Relaxed structures from a DFT study of these cases:
- WF6 adsorbed on amorphous Al2O3 with 7.2 OH per nm²
- the reaction WF6 → WF5* + F* on amorphous Al2O3 with 7.2 OH per nm²
- the reaction O-H* + WF6 → O-WF5* + HF on amorphous Al2O3 with 7.2 OH per nm²

They can include metastable forms and reference structures, such as a clean host or a free molecule. Learned potentials proposed many of the starting structures, and made any amorphous part.

A slab (Al36F6H14O61W), relaxed in r2SCAN+rVV10 with the first 52 atoms held:
118
Lattice="10.3634 0 0 -0.0736 10.699 0 0 0 30" pbc="T T F"
H 0.559 4.656 6
H 9.607 0.713 6.199
H 5.632 10.403 6.731
O 0.467 5.129 6.829
O 9.748 10.666 6.761
H 9.216 6.821 7.071
O 5.081 10.394 7.52
H 5.85 3.325 7.611
H 1.074 0.032 7.696
O 8.667 6.339 7.703
O 9.895 2.857 7.856
O 7.309 9.059 7.923
O 7.394 1.112 8.008
O 5.21 2.731 8.013
O 2.407 3.369 8.13
Al 9.449 4.684 8.081
Al 1.776 5.05 8.104
O 2.843 6.349 8.106
Al 8.641 10.293 8.097
O 1.708 0.529 8.281
Al 1.059 2.227 8.485
Al 5.694 1.061 8.626
O 7.882 4.029 8.639
O 9.609 8.793 8.656
Al 8.473 2.212 8.85
Al 5.698 9.097 8.78
Al 8.071 7.672 8.858
O 3.776 9.044 9.201
Al 3.864 3.176 9.336
O 0.419 4.942 9.326
O 9.387 0.712 9.424
Al 3.141 7.388 9.432
O 4.031 1.361 9.509
O 6.329 7.542 9.528
Al 2.936 10.63 9.5
O 5.972 10.427 9.972
Al 6.879 4.149 10.114
O 0.801 2.328 10.245
O 5.134 4.168 10.174
Al 10.305 8.272 10.16
O 1.593 7.613 10.329
O 9.011 7.104 10.36
O 7.605 2.534 10.503
O 2.728 4.054 10.619
Al 0.226 0.58 10.739
O 4.096 6.629 10.674
Al 0.954 4.024 10.781
O 1.936 10.629 10.955
O 7.274 5.504 11.122
Al 5.875 6.843 11.183
O 9.971 9.604 11.252
Al 4.009 4.947 11.604
Al 5.869 10.138 11.644
Al 8.881 5.978 11.708
O 10.089 4.632 11.916
Al 8.05 1.777 12.131
Al 1.959 7.274 12.094
O 9.764 1.318 12.194
O 6.337 8.433 12.151
O 6.925 0.518 12.536
O 4.361 10.519 12.503
O 2.435 5.628 12.581
O 5.225 5.96 12.614
O 0.229 7.429 12.698
Al 2.507 10.409 12.707
O 4.499 3.576 12.785
Al 10.044 9.177 12.908
O 2.221 1.523 13.113
O 2.726 8.506 13.08
O 7.629 2.912 13.514
O 0.87 10.23 13.529
O 8.619 5.823 13.554
Al 3.422 2.552 13.735
Al 9.877 4.474 13.702
Al 0.407 1.229 13.822
Al 6.996 8.511 13.815
Al 5.933 3.269 13.872
O 8.75 8.58 13.93
Al 5.139 0.182 14.116
O 10.228 2.916 14.258
Al 2.269 5.399 14.325
Al 5.087 6.135 14.312
O 4.93 1.881 14.497
Al 9.952 7.126 14.526
O 0.568 5.575 14.625
O 9.14 0.717 14.704
O 6.408 9.908 14.746
O 2.734 3.78 14.829
O 6.453 7.143 14.757
O 3.514 10.187 14.836
O 6.026 4.717 14.909
O 3.47 6.568 14.871
Al 2.803 8.37 14.967
Al 7.569 5.721 15.089
Al 8.766 2.414 15.256
O 0.947 8.12 15.256
F 1.35 1.28 15.489
Al 7.838 10.582 15.616
H 2.281 3.447 15.687
O 8.5 4.237 15.715
H 3.288 10.509 15.731
O 8.799 6.795 15.947
H 0.717 8.793 15.925
O 7.296 1.553 16.073
H 9.128 4.469 16.414
H 8.5 7.645 16.359
O 3.263 8.582 16.635
O 8.211 9.373 16.793
H 6.847 1.817 16.878
O 9.756 2.168 16.863
F 1.729 3.142 16.949
F 0.491 10.298 16.905
H 3.082 7.909 17.289
H 8.905 9.589 17.425
F 2.667 0.832 17.513
W 0.861 1.417 17.517
F 10.23 0.547 18.857
F 1.256 2.354 19.069

A slab (Al36H14O61), relaxed in r2SCAN+rVV10 with the first 52 atoms held:
111
Lattice="10.3634 0 0 -0.0736 10.699 0 0 0 30" pbc="T T F"
H 0.559 4.656 6
H 9.607 0.713 6.199
H 5.632 10.403 6.731
O 0.467 5.129 6.829
O 9.748 10.666 6.761
H 9.216 6.821 7.071
O 5.081 10.394 7.52
H 5.85 3.325 7.611
H 1.074 0.032 7.696
O 8.667 6.339 7.703
O 9.895 2.857 7.856
O 7.309 9.059 7.923
O 7.394 1.112 8.008
O 5.21 2.731 8.013
O 2.407 3.369 8.13
Al 9.449 4.684 8.081
Al 1.776 5.05 8.104
O 2.843 6.349 8.106
Al 8.641 10.293 8.097
O 1.708 0.529 8.281
Al 1.059 2.227 8.485
Al 5.694 1.061 8.626
O 7.882 4.029 8.639
O 9.609 8.793 8.656
Al 8.473 2.212 8.85
Al 5.698 9.097 8.78
Al 8.071 7.672 8.858
O 3.776 9.044 9.201
Al 3.864 3.176 9.336
O 0.419 4.942 9.326
O 9.387 0.712 9.424
Al 3.141 7.388 9.432
O 4.031 1.361 9.509
O 6.329 7.542 9.528
Al 2.936 10.63 9.5
O 5.972 10.427 9.972
Al 6.879 4.149 10.114
O 0.801 2.328 10.245
O 5.134 4.168 10.174
Al 10.305 8.272 10.16
O 1.593 7.613 10.329
O 9.011 7.104 10.36
O 7.605 2.534 10.503
O 2.728 4.054 10.619
Al 0.226 0.58 10.739
O 4.096 6.629 10.674
Al 0.954 4.024 10.781
O 1.936 10.629 10.955
O 7.274 5.504 11.122
Al 5.875 6.843 11.183
O 9.971 9.604 11.252
Al 4.009 4.947 11.604
Al 5.89 10.154 11.643
Al 8.893 5.942 11.692
O 10.047 4.554 11.929
Al 8.039 1.844 12.107
Al 1.99 7.256 12.088
O 9.741 1.302 12.21
O 6.364 8.467 12.17
O 4.392 10.556 12.5
O 6.883 0.6 12.578
O 2.464 5.634 12.591
O 5.228 5.972 12.622
O 4.552 3.533 12.73
O 0.252 7.407 12.659
Al 2.562 10.42 12.682
Al 10.103 9.133 12.903
O 2.736 8.538 13.044
O 2.31 1.471 13.345
O 7.707 3.145 13.275
O 8.596 5.88 13.518
O 0.913 10.231 13.496
Al 0.429 1.221 13.716
Al 9.681 4.316 13.746
Al 6.018 3.334 13.774
Al 7.037 8.519 13.84
Al 3.497 2.636 13.873
O 8.794 8.595 13.936
Al 5.34 0.253 14.047
O 0.018 2.842 14.335
Al 5.058 6.126 14.325
Al 2.247 5.316 14.355
Al 9.952 7.023 14.435
O 5.1 1.925 14.518
O 0.509 5.475 14.549
O 6.43 7.169 14.774
O 6.615 9.989 14.765
O 2.892 3.851 14.899
O 6.063 4.731 14.897
O 3.45 6.615 14.883
Al 2.82 8.358 14.911
O 3.878 10.004 14.895
O 9.545 0.68 15.013
Al 7.566 5.734 15.048
O 0.945 8.046 15.144
O 8.632 4.235 15.57
Al 9.307 2.358 15.742
Al 8.061 10.569 15.652
O 8.82 6.762 15.923
H 3.853 10.079 15.866
H 0.816 8.387 16.038
O 7.686 1.553 16.232
H 9.242 4.581 16.246
H 8.561 7.619 16.341
H 6.948 1.903 16.731
O 2.906 8.686 16.674
O 8.353 9.322 16.832
O 10.097 2.676 17.243
H 0.684 2.795 17.246
H 2.993 7.951 17.28
H 8.848 9.538 17.624

A slab (Al36F6H14O61W), relaxed in r2SCAN+rVV10 with the first 52 atoms held:
118
Lattice="10.3634 0 0 -0.0736 10.699 0 0 0 30" pbc="T T F"
H 0.559 4.656 6
H 9.607 0.713 6.198
H 5.632 10.403 6.731
O 0.467 5.129 6.828
O 9.748 10.666 6.761
H 9.216 6.821 7.071
O 5.081 10.394 7.52
H 5.85 3.325 7.611
H 1.074 0.032 7.696
O 8.667 6.339 7.703
O 9.895 2.857 7.856
O 7.309 9.059 7.923
O 7.394 1.112 8.008
O 5.21 2.731 8.013
O 2.407 3.369 8.13
Al 9.449 4.684 8.081
Al 1.776 5.05 8.104
O 2.843 6.349 8.106
Al 8.641 10.293 8.097
O 1.708 0.529 8.281
Al 1.059 2.227 8.485
Al 5.694 1.061 8.626
O 7.882 4.029 8.639
O 9.609 8.793 8.656
Al 8.473 2.212 8.85
Al 5.698 9.097 8.78
Al 8.071 7.672 8.858
O 3.776 9.044 9.201
Al 3.864 3.176 9.336
O 0.419 4.942 9.326
O 9.387 0.712 9.424
Al 3.141 7.388 9.432
O 4.031 1.361 9.509
O 6.329 7.542 9.528
Al 2.936 10.63 9.5
O 5.972 10.427 9.972
Al 6.879 4.149 10.114
O 0.801 2.328 10.245
O 5.134 4.168 10.174
Al 10.305 8.272 10.16
O 1.593 7.613 10.329
O 9.011 7.104 10.36
O 7.605 2.534 10.503
O 2.728 4.054 10.619
Al 0.226 0.58 10.739
O 4.096 6.629 10.674
Al 0.954 4.024 10.782
O 1.936 10.629 10.955
O 7.274 5.504 11.122
Al 5.875 6.843 11.183
O 9.971 9.604 11.252
Al 4.009 4.947 11.604
Al 5.913 10.132 11.641
Al 8.888 5.953 11.693
O 10.014 4.543 11.926
Al 8.07 1.795 12.086
Al 1.978 7.259 12.072
O 6.366 8.442 12.183
O 9.786 1.3 12.251
O 4.401 10.535 12.468
O 6.915 0.562 12.572
O 2.44 5.618 12.559
O 5.227 5.961 12.617
O 0.249 7.402 12.663
Al 2.562 10.381 12.706
O 4.514 3.567 12.756
Al 10.08 9.122 12.899
O 2.745 8.504 13.042
O 2.283 1.466 13.231
O 7.695 3.131 13.199
O 8.556 5.922 13.505
O 0.899 10.173 13.561
Al 9.504 4.326 13.74
Al 3.505 2.543 13.758
Al 6.025 3.335 13.765
Al 0.444 1.134 13.856
Al 7.039 8.485 13.862
O 8.787 8.602 13.941
Al 5.275 0.209 14.047
O 0.133 2.897 14.297
Al 2.199 5.423 14.297
Al 5.094 6.135 14.321
O 5.063 1.908 14.47
O 0.478 5.421 14.505
Al 9.928 7.001 14.456
H 0.909 3.263 14.755
O 2.733 3.787 14.83
O 3.46 6.561 14.836
O 6.452 7.138 14.808
O 6.522 9.949 14.781
O 3.673 10.107 14.801
O 9.236 0.88 14.86
O 6.013 4.705 14.903
Al 2.815 8.351 14.936
Al 7.592 5.652 15.128
O 0.977 7.937 15.174
O 8.568 4.138 15.374
H 3.402 10.538 15.641
F 1.399 1.221 15.697
Al 8.976 2.462 15.718
Al 7.947 10.594 15.669
H 2.621 3.563 15.832
O 8.826 6.741 15.934
H 0.971 8.044 16.14
H 8.563 7.598 16.345
O 7.522 1.529 16.385
O 2.938 8.381 16.678
O 8.411 9.367 16.785
F 10.102 2.455 17.017
F 3.164 0.519 17.098
H 6.898 1.749 17.078
O 2.299 3.096 17.186
H 3.218 9.116 17.219
H 9.145 9.588 17.37
F 0.576 0.007 17.701
W 1.664 1.58 17.737
F 2.763 1.282 19.199
F 0.633 2.179 19.151
